Relaxed structures from a DFT study of the C11b WSi2(110) / one sheet of graphene / C11b WSi2(110) junction

They can include metastable forms and reference structures, such as a clean host or a free molecule. Learned potentials proposed many of the starting structures, and made any amorphous part.

The stack (26 C, 80 Si and 40 W atoms), relaxed in r2SCAN+rVV10 under constraints:
146
Lattice="8.9342 0 0 4.4424 7.7515 0 0 0 39" pbc="T T F"
Si 1.107 0.642 6.5
Si 5.574 0.642 6.5
W 3.344 1.938 6.5
W 7.811 1.938 6.5
Si 5.581 3.234 6.5
Si 10.048 3.234 6.5
Si 3.328 4.517 6.5
Si 7.796 4.517 6.5
W 5.565 5.814 6.5
W 10.032 5.814 6.5
Si 7.802 7.11 6.5
Si 12.269 7.11 6.5
W 0 0 8.774
W 4.467 0 8.774
Si 2.237 1.296 8.774
Si 6.704 1.296 8.774
Si 4.451 2.579 8.774
Si 8.918 2.579 8.774
W 2.221 3.876 8.774
W 6.688 3.876 8.774
Si 4.458 5.172 8.774
Si 8.925 5.172 8.774
Si 6.673 6.455 8.774
Si 11.14 6.455 8.774
Si 1.113 0.646 11.05
Si 5.58 0.646 11.049
W 3.343 1.937 11.036
W 7.81 1.938 11.037
Si 5.572 3.229 11.049
Si 10.04 3.229 11.049
Si 3.334 4.521 11.049
Si 7.801 4.521 11.048
W 5.564 5.813 11.037
W 10.031 5.813 11.036
Si 7.794 7.105 11.048
Si 12.261 7.106 11.049
W 8.93 0.001 13.292
Si 2.233 1.294 13.343
Si 6.698 1.294 13.343
Si 4.453 2.58 13.343
Si 8.918 2.579 13.343
W 2.22 3.872 13.291
W 6.686 3.875 13.29
Si 4.453 5.171 13.34
Si 8.92 5.168 13.337
Si 6.673 6.457 13.338
Si 11.14 6.455 13.339
W 8.907 7.751 13.29
W 3.349 1.933 15.493
W 7.801 1.94 15.493
W 5.56 5.825 15.483
W 10.031 5.799 15.481
Si 1.082 0.637 15.628
Si 5.55 0.62 15.627
Si 10.067 3.238 15.625
Si 5.6 3.254 15.629
Si 3.31 4.503 15.619
Si 7.77 4.507 15.614
Si 7.822 7.117 15.613
Si 12.281 7.123 15.62
C 7.493 1.768 18.935
C 3.713 1.969 18.929
C 2.677 2.962 18.946
C 1.999 0.18 18.959
C 3.372 0.577 18.969
C 8.528 0.775 18.965
C 0.968 1.171 18.958
C 6.119 1.371 18.96
C 5.086 2.366 18.957
C 10.239 2.565 18.951
C 7.834 3.16 18.964
C 9.207 3.555 18.958
C 5.425 3.755 18.988
C 6.8 4.153 19.015
C 3.018 4.354 18.966
C 4.391 4.75 18.966
C 9.542 4.949 18.962
C 10.917 5.348 18.961
C 7.137 5.545 18.994
C 8.511 5.942 18.994
C 4.73 6.14 18.953
C 6.105 6.539 18.957
C 11.256 6.739 18.974
C 12.629 7.135 18.975
C 8.848 7.334 19.013
C 10.221 7.734 18.989
Si 2.162 1.384 22.322
Si 6.626 1.391 22.303
Si 4.342 2.637 22.311
Si 8.809 2.646 22.319
Si 4.388 5.265 22.314
Si 8.858 5.252 22.314
Si 6.552 6.526 22.308
Si 11.023 6.518 22.317
W 4.369 0.066 22.444
W 8.83 0.084 22.45
W 6.598 3.958 22.443
W 11.073 3.948 22.456
Si 1.016 0.72 24.596
Si 5.483 0.719 24.591
W 3.252 2.013 24.646
W 7.716 2.016 24.643
Si 5.486 3.31 24.592
Si 9.953 3.31 24.598
Si 3.24 4.596 24.598
Si 7.705 4.597 24.593
W 5.472 5.892 24.644
W 9.939 5.89 24.646
Si 7.706 7.184 24.594
Si 12.172 7.186 24.596
W 4.375 0.078 26.899
W 8.842 0.078 26.899
Si 2.137 1.37 26.887
Si 6.604 1.37 26.886
Si 4.367 2.662 26.886
Si 8.833 2.662 26.886
W 6.596 3.954 26.898
W 11.063 3.954 26.9
Si 4.359 5.246 26.887
Si 8.826 5.246 26.886
Si 6.587 6.538 26.886
Si 11.054 6.537 26.886
Si 1.016 0.721 29.161
Si 5.483 0.721 29.161
W 3.253 2.017 29.161
W 7.72 2.017 29.161
Si 5.49 3.313 29.161
Si 9.957 3.313 29.161
Si 3.237 4.597 29.161
Si 7.704 4.597 29.161
W 5.474 5.893 29.161
W 9.941 5.893 29.161
Si 7.711 7.189 29.161
Si 12.178 7.189 29.161
W 4.376 0.079 31.435
W 8.843 0.079 31.435
Si 2.146 1.376 31.435
Si 6.613 1.376 31.435
Si 4.36 2.659 31.435
Si 8.827 2.659 31.435
W 6.597 3.955 31.435
W 11.064 3.955 31.435
Si 4.367 5.251 31.435
Si 8.834 5.251 31.435
Si 6.581 6.535 31.435
Si 11.049 6.535 31.435

The stack (26 C, 80 Si and 40 W atoms), relaxed in r2SCAN+rVV10 under constraints:
146
Lattice="8.9342 0 0 4.4424 7.7515 0 0 0 39" pbc="T T F"
Si 1.481 1.228 6.5
Si 5.948 1.228 6.5
W 3.718 2.524 6.5
W 8.185 2.524 6.5
Si 5.955 3.82 6.5
Si 10.422 3.82 6.5
Si 3.702 5.104 6.5
Si 8.169 5.104 6.5
W 5.939 6.4 6.5
W 10.406 6.4 6.5
Si 8.176 7.696 6.5
Si 12.643 7.696 6.5
W 0.374 0.586 8.774
W 4.841 0.586 8.774
Si 2.611 1.883 8.774
Si 7.078 1.883 8.774
Si 4.825 3.166 8.774
Si 9.292 3.166 8.774
W 2.595 4.462 8.774
W 7.062 4.462 8.774
Si 4.832 5.758 8.774
Si 9.299 5.758 8.774
Si 7.047 7.041 8.774
Si 11.514 7.041 8.774
Si 1.488 1.232 11.049
Si 5.956 1.232 11.049
W 3.718 2.524 11.036
W 8.185 2.525 11.037
Si 5.947 3.816 11.049
Si 10.415 3.816 11.049
Si 3.71 5.107 11.049
Si 8.176 5.108 11.048
W 5.939 6.4 11.036
W 10.407 6.4 11.036
Si 8.169 7.692 11.048
Si 12.636 7.693 11.049
W 0.372 0.589 13.292
W 4.841 0.586 13.29
Si 2.609 1.881 13.342
Si 7.074 1.881 13.343
Si 4.829 3.167 13.343
Si 9.294 3.167 13.343
W 2.597 4.46 13.291
W 7.062 4.462 13.29
Si 4.83 5.758 13.339
Si 9.297 5.755 13.337
Si 7.049 7.045 13.337
Si 11.516 7.042 13.339
W 3.725 2.521 15.492
W 8.178 2.528 15.494
W 5.937 6.413 15.482
W 10.407 6.386 15.481
Si 1.46 1.223 15.626
Si 5.925 1.207 15.627
Si 5.977 3.842 15.63
Si 10.445 3.824 15.624
Si 3.687 5.089 15.618
Si 8.147 5.095 15.611
Si 8.198 7.705 15.613
Si 12.658 7.71 15.62
C 7.869 2.382 18.918
C 4.088 2.583 18.935
C 8.209 3.773 18.949
C 9.582 4.171 18.946
C 9.917 5.564 18.945
C 11.291 5.963 18.949
C 4.78 0.197 19.012
C 6.154 0.597 18.982
C 2.373 0.795 18.959
C 3.746 1.191 18.97
C 8.904 1.39 18.953
C 1.343 1.786 18.951
C 6.495 1.984 18.951
C 5.461 2.979 18.955
C 10.614 3.18 18.951
C 3.053 3.577 18.951
C 5.801 4.369 18.983
C 7.175 4.767 19
C 3.393 4.969 18.96
C 4.766 5.364 18.964
C 7.511 6.159 18.985
C 8.884 6.556 18.987
C 5.105 6.755 18.955
C 6.48 7.152 18.958
C 11.63 7.353 18.968
C 13.004 7.75 18.975
Si 2.409 1.68 22.307
Si 6.876 1.694 22.292
Si 4.59 2.939 22.3
Si 9.053 2.945 22.314
Si 4.63 5.563 22.306
Si 9.103 5.555 22.309
Si 6.801 6.829 22.296
Si 11.269 6.813 22.301
W 4.621 0.371 22.429
W 9.077 0.381 22.436
W 11.316 4.242 22.446
W 6.844 4.264 22.436
Si 1.262 1.019 24.584
Si 5.73 1.02 24.58
W 3.499 2.312 24.633
W 7.963 2.315 24.634
Si 5.732 3.61 24.582
Si 10.199 3.608 24.588
Si 3.485 4.895 24.587
Si 7.951 4.897 24.585
W 5.718 6.192 24.633
W 10.185 6.19 24.635
Si 7.953 7.485 24.581
Si 12.418 7.485 24.584
W 4.621 0.376 26.887
W 9.087 0.377 26.888
Si 2.383 1.668 26.875
Si 6.85 1.669 26.875
Si 4.612 2.96 26.875
Si 9.078 2.96 26.876
W 6.841 4.253 26.888
W 11.309 4.252 26.888
Si 4.604 5.545 26.875
Si 9.071 5.544 26.876
Si 6.833 6.837 26.875
Si 11.3 6.836 26.876
Si 1.261 1.018 29.15
Si 5.728 1.018 29.15
W 3.497 2.315 29.15
W 7.965 2.315 29.15
Si 5.734 3.611 29.15
Si 10.201 3.611 29.15
Si 3.482 4.894 29.15
Si 7.949 4.894 29.15
W 5.719 6.19 29.15
W 10.186 6.19 29.15
Si 7.956 7.487 29.15
Si 12.423 7.487 29.15
W 4.62 0.377 31.424
W 9.088 0.377 31.424
Si 2.39 1.673 31.424
Si 6.857 1.673 31.424
Si 4.605 2.956 31.424
Si 9.072 2.956 31.424
W 6.842 4.252 31.424
W 11.309 4.252 31.424
Si 4.611 5.549 31.424
Si 9.079 5.549 31.424
Si 6.826 6.832 31.424
Si 11.293 6.832 31.424

The stack (26 C, 80 Si and 40 W atoms), relaxed in r2SCAN+rVV10 under constraints:
146
Lattice="8.9342 0 0 4.4424 7.7515 0 0 0 39" pbc="T T F"
Si 1.107 0.642 6.5
Si 5.574 0.642 6.5
W 3.344 1.938 6.5
W 7.811 1.938 6.5
Si 5.581 3.234 6.5
Si 10.048 3.234 6.5
Si 3.328 4.517 6.5
Si 7.796 4.517 6.5
W 5.565 5.814 6.5
W 10.032 5.814 6.5
Si 7.802 7.11 6.5
Si 12.269 7.11 6.5
W 0 0 8.774
W 4.467 0 8.774
Si 2.237 1.296 8.774
Si 6.704 1.296 8.774
Si 4.451 2.579 8.774
Si 8.918 2.579 8.774
W 2.221 3.876 8.774
W 6.688 3.876 8.774
Si 4.458 5.172 8.774
Si 8.925 5.172 8.774
Si 6.673 6.455 8.774
Si 11.14 6.455 8.774
Si 1.114 0.646 11.048
Si 5.582 0.645 11.049
W 3.345 1.937 11.036
W 7.811 1.938 11.037
Si 5.574 3.231 11.049
Si 10.041 3.23 11.048
Si 3.336 4.522 11.049
Si 7.803 4.522 11.049
W 5.565 5.814 11.037
W 10.033 5.813 11.037
Si 7.795 7.105 11.049
Si 12.262 7.105 11.049
W 0 0 13.29
Si 2.235 1.293 13.337
Si 6.702 1.296 13.34
Si 4.454 2.58 13.339
Si 8.921 2.583 13.338
W 2.222 3.875 13.29
W 6.687 3.878 13.291
Si 4.454 5.17 13.343
Si 8.923 5.171 13.343
Si 6.674 6.456 13.342
Si 11.143 6.457 13.343
W 8.911 7.749 13.291
W 3.347 1.924 15.48
W 7.811 1.951 15.483
W 5.557 5.817 15.492
W 10.039 5.81 15.494
Si 1.086 0.632 15.612
Si 5.56 0.627 15.62
Si 5.596 3.248 15.619
Si 10.071 3.242 15.612
Si 3.306 4.496 15.627
Si 7.773 4.513 15.627
Si 7.824 7.114 15.624
Si 12.291 7.131 15.63
C 6.931 2.259 18.947
C 8.306 2.658 18.946
C 8.642 4.051 18.946
C 6.237 4.646 18.95
C 7.61 5.042 18.946
C 5.201 5.638 18.929
C 10.355 5.839 18.92
C 11.728 6.237 18.949
C 7.946 6.436 18.947
C 9.319 6.832 18.948
C 9 0.273 19.009
C 5.219 0.473 18.968
C 6.592 0.869 18.964
C 2.808 1.068 18.959
C 4.183 1.467 18.957
C 9.338 1.665 18.987
C 1.777 2.061 18.987
C 4.523 2.858 18.966
C 5.896 3.254 18.963
C 2.114 3.454 19.006
C 3.488 3.853 18.984
C 10.014 4.448 18.956
C 3.828 5.242 18.953
C 5.542 7.03 18.961
C 6.915 7.426 18.954
C 12.068 7.625 18.982
Si 2.321 1.296 22.297
Si 6.786 1.309 22.301
Si 4.487 2.561 22.303
Si 8.95 2.572 22.301
Si 4.53 5.187 22.295
Si 9.001 5.179 22.311
Si 6.713 6.443 22.308
Si 11.181 6.431 22.293
W 0.06 0.004 22.428
W 2.275 3.862 22.431
W 6.736 3.881 22.441
W 8.979 7.742 22.438
Si 1.168 0.64 24.58
Si 5.637 0.639 24.583
W 3.402 1.933 24.632
W 7.869 1.935 24.632
Si 5.635 3.23 24.584
Si 10.104 3.228 24.582
Si 3.388 4.515 24.579
Si 7.855 4.516 24.585
W 5.621 5.812 24.631
W 10.092 5.809 24.632
Si 7.859 7.105 24.584
Si 12.325 7.105 24.578
Si 2.288 1.288 26.873
Si 6.755 1.289 26.874
Si 4.516 2.58 26.874
Si 8.984 2.58 26.874
W 2.279 3.872 26.886
W 6.746 3.872 26.887
Si 4.508 5.164 26.873
Si 8.976 5.164 26.874
Si 6.737 6.456 26.874
Si 11.205 6.456 26.873
W 4.5 7.748 26.885
W 8.968 7.748 26.886
Si 1.165 0.638 29.148
Si 5.632 0.638 29.148
W 3.402 1.934 29.148
W 7.869 1.934 29.148
Si 5.639 3.23 29.148
Si 10.106 3.23 29.148
Si 3.386 4.514 29.148
Si 7.853 4.514 29.148
W 5.623 5.81 29.148
W 10.09 5.81 29.148
Si 7.86 7.106 29.148
Si 12.327 7.106 29.148
Si 2.295 1.293 31.422
Si 6.762 1.293 31.422
Si 4.509 2.576 31.422
Si 8.976 2.576 31.422
W 2.279 3.872 31.422
W 6.746 3.872 31.422
Si 4.516 5.168 31.422
Si 8.983 5.168 31.422
Si 6.73 6.452 31.422
Si 11.198 6.452 31.422
W 4.5 7.748 31.422
W 8.967 7.748 31.422

One of the parted halves (26 C, 40 Si and 20 W atoms), relaxed in r2SCAN+rVV10 with the first 24 atoms held:
86
Lattice="8.9342 0 0 4.4424 7.7515 0 0 0 39" pbc="T T F"
Si 1.481 1.228 6.5
Si 5.948 1.228 6.5
W 3.718 2.524 6.5
W 8.185 2.524 6.5
Si 5.955 3.82 6.5
Si 10.422 3.82 6.5
Si 3.702 5.104 6.5
Si 8.169 5.104 6.5
W 5.939 6.4 6.5
W 10.406 6.4 6.5
Si 8.176 7.696 6.5
Si 12.643 7.696 6.5
W 0.374 0.586 8.774
W 4.841 0.586 8.774
Si 2.611 1.883 8.774
Si 7.078 1.883 8.774
Si 4.825 3.166 8.774
Si 9.292 3.166 8.774
W 2.595 4.462 8.774
W 7.062 4.462 8.774
Si 4.832 5.758 8.774
Si 9.299 5.758 8.774
Si 7.047 7.041 8.774
Si 11.514 7.041 8.774
Si 1.488 1.232 11.05
Si 5.956 1.233 11.049
W 3.718 2.524 11.035
W 8.185 2.525 11.036
Si 5.948 3.816 11.049
Si 10.415 3.816 11.05
Si 3.71 5.108 11.05
Si 8.177 5.108 11.049
W 5.939 6.4 11.036
W 10.406 6.4 11.035
Si 8.169 7.692 11.049
Si 12.636 7.692 11.05
W 0.373 0.587 13.291
W 4.841 0.587 13.288
Si 2.609 1.882 13.341
Si 7.076 1.881 13.341
Si 4.829 3.168 13.34
Si 9.295 3.167 13.341
W 2.595 4.462 13.289
W 7.062 4.462 13.29
Si 4.829 5.758 13.341
Si 9.296 5.756 13.339
Si 7.048 7.044 13.34
Si 11.515 7.043 13.34
W 3.726 2.527 15.482
W 8.187 2.523 15.486
W 5.935 6.405 15.484
W 10.401 6.395 15.48
Si 1.465 1.218 15.63
Si 5.929 1.212 15.624
Si 5.979 3.834 15.632
Si 10.445 3.828 15.627
Si 3.681 5.095 15.626
Si 8.145 5.093 15.629
Si 8.195 7.711 15.62
Si 12.658 7.709 15.63
C 5.249 0.149 19.122
C 6.622 0.546 19.114
C 2.843 0.744 19.115
C 4.215 1.141 19.119
C 9.37 1.34 19.106
C 1.808 1.736 19.11
C 6.96 1.937 19.1
C 8.335 2.334 19.089
C 4.554 2.533 19.104
C 5.928 2.932 19.107
C 2.146 3.129 19.105
C 3.52 3.527 19.101
C 8.674 3.727 19.099
C 10.048 4.123 19.102
C 6.267 4.321 19.11
C 7.641 4.72 19.112
C 3.859 4.919 19.101
C 5.233 5.315 19.099
C 10.388 5.515 19.101
C 11.761 5.913 19.103
C 7.98 6.11 19.113
C 9.353 6.509 19.111
C 5.572 6.707 19.094
C 6.947 7.104 19.103
C 12.099 7.305 19.109
C 4.537 7.701 19.107

One of the parted halves (40 Si and 20 W atoms), relaxed in r2SCAN+rVV10 with the first 24 atoms held:
60
Lattice="8.9342 0 0 4.4424 7.7515 0 0 0 39" pbc="T T F"
Si 1.261 1.018 29.15
Si 5.728 1.018 29.15
W 3.497 2.315 29.15
W 7.965 2.315 29.15
Si 5.734 3.611 29.15
Si 10.201 3.611 29.15
Si 3.482 4.894 29.15
Si 7.949 4.894 29.15
W 5.719 6.19 29.15
W 10.186 6.19 29.15
Si 7.956 7.487 29.15
Si 12.423 7.487 29.15
W 4.62 0.377 31.424
W 9.088 0.377 31.424
Si 2.39 1.673 31.424
Si 6.857 1.673 31.424
Si 4.605 2.956 31.424
Si 9.072 2.956 31.424
W 6.842 4.252 31.424
W 11.309 4.252 31.424
Si 4.611 5.549 31.424
Si 9.079 5.549 31.424
Si 6.826 6.832 31.424
Si 11.293 6.832 31.424
Si 2.407 1.683 22.288
Si 6.874 1.682 22.287
Si 4.586 2.946 22.287
Si 9.054 2.945 22.286
Si 4.627 5.558 22.288
Si 9.094 5.558 22.288
Si 6.808 6.822 22.288
Si 11.275 6.822 22.288
W 4.62 0.377 22.445
W 9.087 0.376 22.445
W 6.84 4.252 22.445
W 11.307 4.253 22.445
Si 1.261 1.019 24.583
Si 5.728 1.019 24.583
W 3.496 2.314 24.635
W 7.964 2.314 24.635
Si 5.731 3.609 24.583
Si 10.199 3.609 24.583
Si 3.482 4.895 24.583
Si 7.95 4.895 24.584
W 5.718 6.19 24.635
W 10.185 6.19 24.635
Si 7.953 7.485 24.583
Si 12.42 7.485 24.583
W 4.62 0.376 26.89
W 9.087 0.377 26.89
Si 2.383 1.668 26.874
Si 6.85 1.668 26.874
Si 4.612 2.96 26.874
Si 9.079 2.96 26.874
W 6.841 4.252 26.89
W 11.309 4.252 26.89
Si 4.604 5.544 26.874
Si 9.071 5.544 26.874
Si 6.833 6.836 26.874
Si 11.3 6.836 26.873
